Relaxed surfaces of AgSnCuZnTe4 (I-4)

Miller indices refer to the conventional cell with roughly a = 6.2 Å, c = 12.2 Å. A slab's termination, or an adsorbate's site, needn't be the most stable one. Unless it was free, the lattice is the bulk crystal's, which may come from another functional.

A (101) slab (3 Ag, 3 Cu, 3 Sn, 12 Te and 3 Zn atoms), relaxed in r2SCAN+rVV10 with the first 11 atoms held:
24
Lattice="6.2299 0 0 -3.1149 6.8968 0 0 0 30.4865" pbc="T T F"
Te -1.536 6.266 12.17
Ag 3.115 4.083 12.758
Te 4.626 1.87 13.408
Cu 0 6.828 14.148
Te 1.536 4.901 14.865
Sn 0 2.676 15.537
Te 1.604 0.482 16.148
Zn 3.115 5.421 16.927
Te -1.536 3.452 17.728
Ag 3.115 1.269 18.317
Te 1.511 5.953 18.966
Te -1.133 4.527 7.549
Ag 3.14 6.126 8.186
Cu 3.468 3.274 8.977
Te 4.56 0.893 9.292
Sn -0.049 5.495 9.947
Te 1.579 3.315 10.603
Zn -0.03 1.298 11.376
Cu -0.09 4.105 19.766
Te 1.412 2.082 20.321
Sn 3.103 6.693 21.155
Zn 3.51 2.4 21.795
Te -1.412 4.633 21.874
Te 4.56 0.524 23.175

A (100) slab (4 Ag, 4 Cu, 4 Sn, 16 Te and 4 Zn atoms), relaxed in r2SCAN+rVV10:
32
Lattice="6.2299 0 0 0 12.3067 0 0 0 26.9535" pbc="T T F"
Te 5.136 9.962 7.015
Te 1.113 8.225 7.306
Sn 5.628 6.056 8.405
Zn 3.242 9.201 8.839
Ag 5.658 11.691 8.981
Cu 3.016 3.203 9.862
Te 4.809 1.624 10.308
Te 1.304 4.852 10.294
Te 1.647 10.766 10.324
Te 4.676 7.77 10.473
Cu 0.06 9.317 11.746
Zn 0.055 3.226 11.917
Sn 3.145 0.093 12.007
Ag 3.061 6.171 12.004
Te 1.508 7.984 13.412
Te 4.782 10.628 13.408
Te 1.607 1.831 13.542
Te 4.563 4.475 13.545
Ag 0.054 0.017 14.949
Sn 6.2 6.246 14.946
Zn 3.06 9.379 15.037
Cu 3.055 3.164 15.208
Te 4.669 1.617 16.481
Te 1.468 4.612 16.629
Te 4.535 7.777 16.646
Te 1.811 11.006 16.659
Cu 0.099 9.357 17.091
Ag 3.687 5.538 17.973
Zn 6.103 3.048 18.115
Sn 3.717 12.209 18.548
Te 2.002 2.071 19.647
Te 4.209 3.809 19.939

A (101) slab (6 Ag, 6 Cu, 6 Sn, 24 Te and 6 Zn atoms), relaxed in r2SCAN+rVV10 with the first 22 atoms held:
48
Lattice="7.5677 0 0 -2.439 11.3553 0 0 0 31.0749" pbc="T T F"
Te 1.339 4.499 12.17
Te 3.903 10.176 12.17
Ag 5.003 1.158 12.758
Ag 0 6.836 12.758
Te 2.364 0.692 13.408
Te 4.929 6.37 13.408
Cu 1.22 2.867 14.148
Cu 3.784 8.545 14.148
Te 6.399 2.261 14.865
Te 1.395 7.938 14.865
Sn 5.003 4.576 15.537
Sn 0 10.254 15.537
Te 2.344 4.017 16.148
Te 4.908 9.695 16.148
Zn 6.223 0.607 16.927
Zn 1.22 6.285 16.927
Te 6.342 5.657 17.728
Te 1.339 11.334 17.728
Ag 2.439 2.316 18.317
Ag 5.003 7.994 18.317
Te -0.2 1.851 18.966
Te 2.364 7.528 18.966
Te 2.184 10.503 7.658
Te 0.061 5.276 7.802
Ag 6.886 0.267 8.306
Cu 4.171 1.158 9.064
Te 3.832 6.651 9.16
Cu -1.247 6.882 9.194
Te 1.538 1.226 9.326
Sn 0.074 3.58 9.868
Sn 2.558 8.988 9.972
Te 5.015 2.906 10.629
Te -0.136 8.589 10.66
Zn 3.739 5.164 11.302
Zn -1.254 10.87 11.331
Cu 1.273 9.704 19.708
Cu 6.389 4.077 19.762
Te 3.903 3.514 20.324
Te -1.163 9.154 20.413
Sn 7.414 0.135 21.148
Sn 2.357 5.716 21.08
Te 2.253 11.021 21.701
Te -0.173 4.978 21.943
Zn 5.941 7.103 21.869
Zn 3.077 1.759 21.966
Ag 2.782 8.826 22.984
Te 1.036 1.265 23.349
Te 3.866 6.493 23.345

A (112) slab (3 Ag, 3 Cu, 3 Sn, 12 Te and 3 Zn atoms), relaxed in r2SCAN+rVV10 with the first 8 atoms held:
24
Lattice="7.5677 0 0 0 8.8104 0 0 0 22.5819" pbc="T T F"
Ag 2.439 0 10.782
Cu 6.223 2.203 10.782
Sn 2.439 4.405 10.782
Zn 6.223 6.608 10.782
Te 7.368 0.048 11.58
Te 7.347 4.357 11.609
Te 3.834 2.185 11.721
Te 3.778 6.626 11.8
Sn 5.204 8.728 6.566
Ag 5.1 4.309 7.822
Zn 1.29 2.023 7.877
Te 2.403 4.381 7.933
Cu 1.259 6.63 7.866
Te 2.655 8.685 7.965
Te 6.337 1.983 8.215
Te 6.363 6.638 8.152
Zn 3.654 2.249 14.396
Ag 7.394 4.433 14.399
Cu 3.657 6.606 14.378
Sn 7.461 8.778 14.381
Te 4.778 4.477 15.181
Te 4.783 8.775 15.239
Te 1.198 2.214 15.378
Te 1.283 6.584 15.362

A (110) slab (3 Ag, 3 Cu, 3 Sn, 12 Te and 3 Zn atoms), relaxed in r2SCAN+rVV10 with the first 8 atoms held:
24
Lattice="7.5677 0 0 -2.439 7.1638 0 0 0 25.4793" pbc="T T F"
Te 2.639 0.798 11.605
Ag 0 0 11.654
Sn 2.564 3.582 11.654
Te 5.224 4.409 11.702
Te 6.229 1.018 13.838
Zn 3.784 0 13.856
Cu -1.22 3.582 13.856
Te 1.169 4.521 13.874
Te 5.367 4.372 7.117
Sn 0.189 0.014 7.181
Te 2.887 0.656 7.199
Ag 3.001 3.269 7.891
Te 6.272 0.936 9.417
Zn 6.32 3.607 9.423
Te 1.239 4.635 9.433
Cu 3.869 0.066 9.479
Te 5.065 4.346 15.936
Te 2.648 0.94 16.046
Sn -2.411 7.127 16.062
Ag 2.304 3.768 16.353
Cu 1.663 6.773 17.611
Zn -0.752 3.445 17.661
Te 6.238 0.893 18.269
Te 1.236 4.573 18.716

A (110) slab (3 Ag, 3 Cu, 3 Sn, 12 Te and 3 Zn atoms), relaxed in r2SCAN+rVV10 with the first 8 atoms held:
24
Lattice="7.5677 0 0 -2.439 7.1638 0 0 0 25.4793" pbc="T T F"
Te 2.639 0.798 11.605
Ag 0 0 11.654
Sn 2.564 3.582 11.654
Te 5.224 4.409 11.702
Te 6.229 1.018 13.838
Zn 3.784 0 13.856
Cu -1.22 3.582 13.856
Te 1.169 4.521 13.874
Te 5.354 4.358 7.118
Te 2.885 0.659 7.181
Sn -2.217 7.139 7.259
Ag 2.981 3.263 7.886
Te 6.257 0.942 9.423
Zn 6.33 3.612 9.428
Te 1.236 4.635 9.44
Cu 3.858 0.067 9.471
Te 5.055 4.345 15.929
Te 2.648 0.951 16.043
Sn -2.403 7.124 16.056
Ag 2.288 3.779 16.36
Cu 1.673 6.79 17.609
Zn -0.765 3.438 17.653
Te 6.249 0.895 18.263
Te 1.201 4.6 18.707

A (123) slab (5 Ag, 5 Cu, 5 Sn, 20 Te and 5 Zn atoms), relaxed in r2SCAN+rVV10 with the first 14 atoms held:
40
Lattice="7.5677 0 0 -2.5643 13.6924 0 0 0 25.683" pbc="T T F"
Sn 2.439 6.126 10.992
Te 5.078 1.619 11.388
Zn 6.223 4 11.569
Te -1.521 13.212 11.81
Ag 2.439 1.874 12.145
Te 2.534 11.145 12.487
Cu 3.659 13.441 12.721
Te -1.464 8.905 12.896
Sn -0.125 11.315 13.297
Te 2.514 6.808 13.692
Zn 3.659 9.189 13.873
Te 6.047 4.709 14.114
Ag -0.125 7.063 14.45
Te 2.534 2.641 14.791
Te 3.616 2.333 6.992
Te 0.087 0.475 7.803
Ag 4.485 4.352 8.384
Te 1.103 11.994 8.362
Cu 1.609 2.344 8.525
Sn 5.031 0.677 8.724
Te 5.123 9.955 8.932
Zn -1.364 12.271 9.299
Te 1.122 7.903 9.357
Ag 2.575 10.203 9.861
Te 5.169 6.054 10.253
Cu -1.144 8.381 10.401
Te 1.086 3.683 10.578
Cu 3.692 4.991 15.099
Te 6.197 0.395 15.215
Zn 3.665 0.52 15.594
Sn -0.138 2.867 15.692
Te 0.002 11.934 16.084
Ag 4.879 11.957 16.264
Te 3.596 9.632 16.458
Cu 1.135 9.772 16.711
Te -0.215 7.752 17.166
Te 3.693 5.345 17.622
Zn 1.154 5.635 17.741
Te -0.223 3.518 18.305
Sn 4.731 7.866 18.465

A (213) slab (5 Ag, 5 Cu, 5 Sn, 20 Te and 5 Zn atoms), relaxed in r2SCAN+rVV10 with the first 15 atoms held:
40
Lattice="7.5677 0 0 2.5643 13.6924 0 0 0 25.7588" pbc="T T F"
Te 4.908 12.492 10.866
Ag 5.003 3.315 11.233
Te 6.342 0.94 11.644
Cu 1.22 5.441 11.81
Te 2.364 3.153 12.016
Sn 5.003 7.567 12.386
Te 6.399 5.178 12.712
Zn 8.787 9.692 12.962
Te 2.344 7.304 13.171
Ag 5.003 11.818 13.538
Te 6.342 9.443 13.949
Cu 6.223 0.252 14.114
Te 2.364 11.656 14.321
Sn 2.439 2.378 14.691
Te 6.399 13.681 15.016
Sn 7.674 4.115 7.165
Te 7.843 13.542 7.386
Cu 3.769 1.739 7.896
Te 1.244 1.615 8.001
Te 5.023 3.861 8.475
Zn 3.719 5.977 8.979
Te 1.194 5.807 9.267
Ag 7.556 8.182 9.463
Te 4.856 8.248 9.619
Sn 7.565 12.833 9.985
Cu 3.743 10.451 10.098
Te 8.845 10.351 10.392
Zn 1.184 1.231 10.57
Te 7.267 2.288 15.325
Zn 6.08 4.82 15.338
Ag 2.25 6.557 15.881
Te 3.7 4.198 16.314
Cu 6.278 8.578 16.387
Sn 2.486 10.553 16.905
Te 7.314 6.334 16.969
Zn 5.958 12.288 17.148
Ag 0.275 0.638 17.255
Te 3.913 8.24 17.321
Te 7.446 10.332 17.905
Te 3.829 12.349 18.628

A (103) slab (3 Ag, 3 Cu, 3 Sn, 12 Te and 3 Zn atoms), relaxed in r2SCAN+rVV10 with the first 10 atoms held:
24
Lattice="6.2299 0 0 -3.1149 11.1888 0 0 0 24.1565" pbc="T T F"
Sn 3.115 9.37 10.104
Te 1.536 0.445 10.626
Cu 0 2.474 10.961
Te 1.511 4.525 11.281
Ag 0 6.768 11.817
Te 1.579 8.954 12.391
Zn 0 11.062 12.674
Te 4.719 1.959 12.971
Sn 3.115 4.167 13.53
Te -1.579 6.431 14.052
Te 0.932 4.904 7.497
Te 1.606 9.463 7.816
Cu 0.477 7.222 8.295
Te 5.063 3.19 8.777
Ag 3.699 0.566 8.904
Zn 3.048 4.889 9.16
Te -1.664 7.066 9.625
Cu 3.039 8.484 14.526
Te -1.323 10.336 14.833
Ag 0.383 1.508 14.899
Zn 0.455 5.986 15.567
Te 1.682 3.719 15.878
Sn 1.406 10.422 15.868
Te 1.857 7.792 16.745

A (114) slab (5 Ag, 5 Cu, 5 Sn, 20 Te and 5 Zn atoms), relaxed in r2SCAN+rVV10 with the first 16 atoms held:
40
Lattice="8.8104 0 0 4.4052 10.7465 0 0 0 25.7507" pbc="T T F"
Te 8.859 0.74 10.877
Te 4.357 0.77 10.856
Ag 4.405 3.523 10.984
Sn 8.81 3.523 10.984
Zn 6.608 7.091 12.245
Cu 11.013 7.091 12.245
Te 2.221 4.526 12.334
Te 6.59 4.446 12.39
Te 4.357 7.904 13.378
Te 8.859 7.875 13.399
Ag 4.405 10.658 13.506
Sn 8.81 10.658 13.506
Zn 2.203 3.479 14.767
Cu 6.608 3.479 14.767
Te 2.185 0.835 14.912
Te 6.626 0.914 14.857
Te 3.008 0.79 7.317
Te 5.881 0.85 7.259
Cu 6.529 3.145 7.933
Zn 2.493 3.214 7.976
Sn 4.432 7.528 7.989
Te 8.842 4.215 8.243
Te 4.565 4.657 8.428
Ag 8.847 6.852 9.046
Cu 6.638 10.733 9.659
Zn 10.968 10.698 9.666
Te 6.586 8.14 9.811
Te 11.133 8.067 9.87
Te 4.473 4.348 15.867
Te 8.775 4.183 15.995
Ag 8.801 6.982 16.046
Sn 4.47 7.203 16.097
Zn 10.872 10.562 17.279
Te 6.704 8.142 17.44
Cu 6.66 10.73 17.39
Te 10.997 7.9 17.456
Ag 3.835 2.452 17.683
Sn 9.941 2.877 18.316
Te 8.765 0.387 18.555
Te 4.403 0.141 18.851

A (102) slab (5 Ag, 5 Cu, 5 Sn, 20 Te and 5 Zn atoms), relaxed in r2SCAN+rVV10 with the first 8 atoms held:
40
Lattice="6.2299 0 0 0 17.5129 0 0 0 23.4073" pbc="T T F"
Te 1.604 2.05 11.578
Te 1.511 10.776 11.608
Sn 0 4.324 11.695
Cu 0 8.702 11.695
Ag 0 13.081 11.695
Zn 0 17.459 11.695
Te 1.536 6.647 11.764
Te 1.579 15.337 11.829
Te 1.952 2.354 7.037
Te 1.489 6.358 6.996
Te 1.664 15.193 7.159
Te 1.724 11.013 7.284
Ag 0.663 0.141 7.919
Zn 0.406 4.109 7.926
Sn 0.405 8.679 7.872
Cu 0.523 13.108 7.961
Cu 2.938 2.048 9.361
Te 4.55 4.147 9.446
Ag 2.954 6.453 9.372
Te 4.72 13.018 9.414
Te 4.672 0.126 9.548
Zn 3.138 10.953 9.534
Sn 3.125 15.327 9.456
Te 4.608 8.711 9.7
Te 4.72 8.514 13.774
Te 4.628 17.393 13.811
Sn 3.162 10.797 13.884
Te 4.566 13.234 13.869
Cu 3.055 15.338 13.939
Te 4.629 4.335 13.983
Zn 2.973 6.456 14.035
Ag 2.841 2.102 14.071
Zn 0.424 13.088 15.343
Sn 0.576 0.07 15.501
Cu 0.451 4.422 15.453
Ag 0.551 8.529 15.55
Te 1.647 10.981 16.197
Te 1.76 15.177 16.164
Te 1.848 6.303 16.319
Te 1.514 2.402 16.479

A (121) slab (4 Ag, 4 Cu, 4 Sn, 16 Te and 4 Zn atoms), relaxed in r2SCAN+rVV10 with the first 12 atoms held:
32
Lattice="7.5677 0 0 0.1253 11.6137 0 0 0 24.9928" pbc="T T F"
Cu 6.348 5.821 10.597
Te 3.96 4.945 10.936
Ag 5.129 9.97 11.276
Te 2.49 9.251 11.623
Zn 3.784 2.506 11.955
Te 1.339 1.571 12.358
Sn 2.564 6.656 12.635
Te 7.472 5.873 12.904
Cu 1.345 10.806 13.314
Te 6.524 9.93 13.654
Ag 7.568 3.342 13.993
Te 4.929 2.622 14.341
Te 2.557 7.703 7.43
Sn 4.644 9.487 7.92
Te 1.286 11.562 8.036
Cu 3.543 0.154 8.617
Te 7.319 4.311 8.751
Ag 2.132 5.531 9.01
Zn 1.269 9.149 9.207
Te 6.443 8.156 9.593
Sn 0.161 1.833 9.835
Te 5.087 0.966 10.341
Zn 6.334 7.541 14.753
Te 3.807 6.411 15.145
Sn 4.995 0.01 15.279
Cu 3.099 3.92 15.449
Te 2.56 10.658 15.59
Ag 1.873 8.017 16.171
Zn 0.978 0.913 16.586
Te 0.994 3.405 16.658
Te 7.03 8.218 17.308
Te 6.652 11.023 17.633
